Relaxed structures: In0.125Al0.6875Ga0.1875N/In0.375Ga0.625N on In0.1875Ga0.8125N(0001)

Each layer is strained to the substrate's lattice, and an alloy is one quasirandom cell.

A superlattice of the two layers (Al15Ga21In12N48), relaxed in r2SCAN:
96
Lattice="6.5 0 0 -3.25 5.6292 0 0 0 31.533" pbc="T T T"
N 1.725 0.971 0.477
N 4.757 0.81 0.569
N 3.091 3.712 0.551
N 0.113 3.815 0.705
Ga 3.234 1.859 1.224
In -0.014 1.824 1.27
In -1.674 4.685 1.299
Al 1.613 4.682 1.282
N 3.251 1.83 3.234
N 1.605 4.721 3.213
N 0.006 1.867 3.428
N -1.588 4.719 3.435
Al 1.638 0.95 3.921
Al 4.871 0.93 3.871
Ga 3.235 3.742 3.872
Al 0.025 3.758 3.889
N 4.869 0.934 5.768
N 1.645 0.992 5.802
N 0.057 3.74 5.778
N 3.211 3.727 5.811
Al 0 1.879 6.339
Al 3.266 1.877 6.363
Ga -1.616 4.689 6.356
Al 1.631 4.7 6.353
N -0.005 1.877 8.241
N 3.274 1.885 8.237
N 1.641 4.704 8.224
N -1.623 4.687 8.309
Al 4.869 0.929 8.813
Al 1.647 0.961 8.775
Al 3.23 3.746 8.817
Al 0.036 3.761 8.791
N 1.729 1.011 10.626
N 0.15 3.826 10.648
N 4.796 0.846 10.708
N 3.122 3.725 10.71
In 0.007 1.883 11.417
Ga 3.255 1.879 11.362
In -1.614 4.693 11.37
Al 1.624 4.691 11.363
N 3.258 1.846 13.347
N 1.598 4.714 13.304
N -1.582 4.715 13.51
N 0.012 1.886 13.578
Al 1.671 0.943 14.008
Al 4.85 0.923 13.966
Ga 3.241 3.75 13.986
Al 0.027 3.794 14.021
N 4.767 0.883 15.844
N 1.755 0.904 15.868
N 0.028 3.88 15.903
N 3.253 3.749 15.952
In 0.006 1.86 16.526
Ga -1.614 4.722 16.53
Ga 3.262 1.866 16.586
Ga 1.645 4.72 16.57
N -1.71 4.768 18.483
N 1.735 4.763 18.528
N 0.017 1.77 18.645
N 3.258 1.874 18.573
Ga 1.63 0.928 19.244
Ga 4.89 0.95 19.231
In -0.003 3.779 19.216
Ga 3.28 3.768 19.17
N 3.358 3.712 21.136
N 1.624 0.925 21.239
N 4.887 1.032 21.187
N -0.083 3.705 21.321
Ga 3.262 1.887 21.804
Ga -0.006 1.882 21.893
Ga -1.623 4.675 21.895
In 1.655 4.684 21.935
N 3.24 1.893 23.728
N -0.009 1.982 23.874
N -1.556 4.631 23.854
N 1.536 4.627 24.047
In 1.638 0.937 24.639
Ga -0.034 3.755 24.629
In 4.842 0.967 24.676
In 3.27 3.721 24.728
N -0.043 3.853 26.661
N 1.707 0.886 26.798
N 4.742 0.895 26.809
N 3.231 3.73 26.88
Ga -1.645 4.691 27.434
Ga 1.586 4.691 27.393
In -0.026 1.882 27.461
Ga 3.228 1.861 27.498
N -1.744 4.73 29.404
N 1.692 4.738 29.352
N 3.236 1.871 29.465
N -0.035 1.758 29.588
Ga 1.624 0.923 30.089
Ga 4.83 0.893 30.125
In -0.007 3.781 30.139
Ga 3.202 3.752 30.078

A superlattice of the two layers (Al17Ga21In10N48), relaxed in r2SCAN:
96
Lattice="6.5 0 0 -3.25 5.6292 0 0 0 31.533" pbc="T T T"
N 3.245 1.827 0.611
N -0.014 1.855 0.657
N -1.61 4.708 0.653
N 1.582 4.71 0.804
Al 1.614 0.936 1.222
Al -0.021 3.734 1.245
Al 4.865 0.946 1.264
Ga 3.252 3.732 1.261
N 1.619 0.98 3.133
N 0.014 3.719 3.146
N 4.864 0.952 3.162
N 3.216 3.72 3.202
Al -0.013 1.872 3.739
Al 3.247 1.87 3.742
Al 1.612 4.692 3.704
Ga -1.631 4.688 3.755
N -0.012 1.87 5.645
N 3.252 1.875 5.628
N 1.623 4.694 5.6
N -1.635 4.686 5.712
Al 4.853 0.919 6.207
Al 1.636 0.954 6.192
Al 3.213 3.741 6.217
Al 0.024 3.759 6.196
N 1.722 1.003 8.048
N 4.785 0.839 8.114
N 3.114 3.721 8.128
N 0.139 3.826 8.063
In -0.006 1.879 8.83
Ga 3.248 1.871 8.789
In -1.621 4.689 8.813
Al 1.612 4.689 8.791
N 1.587 4.716 10.748
N 3.257 1.834 10.791
N 0.005 1.881 10.99
N -1.579 4.716 10.971
Al 4.864 0.93 11.428
Ga 3.233 3.744 11.42
Al 1.649 0.954 11.46
Al 0.026 3.766 11.475
N 4.866 0.935 13.337
N 1.657 0.998 13.339
N 0.064 3.747 13.377
N 3.213 3.725 13.377
Al 0.014 1.858 13.893
Ga -1.628 4.716 13.913
Al 1.652 4.712 13.947
Al 3.259 1.873 13.957
N 0.016 1.761 15.779
N -1.708 4.762 15.849
N 1.735 4.757 15.833
N 3.257 1.875 15.869
Ga 1.617 0.943 16.527
Ga 4.904 0.955 16.5
In 0.007 3.74 16.501
Ga 3.272 3.762 16.5
N 1.619 0.941 18.537
N 4.902 1.048 18.469
N 3.354 3.717 18.461
N -0.077 3.704 18.617
Ga 3.271 1.891 19.112
Ga -0.003 1.89 19.216
Ga -1.62 4.681 19.194
In 1.652 4.702 19.241
N 3.26 1.894 21.045
N -0.006 1.984 21.202
N -1.547 4.63 21.167
N 1.548 4.634 21.363
In 1.65 0.939 21.952
In 4.85 0.967 22.026
Ga -0.021 3.763 21.952
In 3.278 3.722 22.059
N -0.017 3.862 24.002
N 1.733 0.889 24.116
N 4.764 0.897 24.174
N 3.248 3.733 24.234
In 0.011 1.887 24.795
Ga -1.619 4.702 24.776
Ga 1.606 4.693 24.775
Ga 3.238 1.858 24.861
N -1.714 4.751 26.749
N 3.236 1.863 26.846
N 1.704 4.737 26.771
N 0.009 1.762 26.919
Ga 3.261 3.754 27.436
Ga 1.623 0.916 27.522
Ga 4.87 0.935 27.482
In -0.02 3.764 27.528
N 4.868 1.036 29.449
N 3.352 3.693 29.428
N 1.623 0.92 29.525
N -0.096 3.691 29.647
Ga 3.256 1.872 30.141
Ga -0.016 1.85 30.19
Ga -1.643 4.68 30.202
In 1.656 4.695 30.203
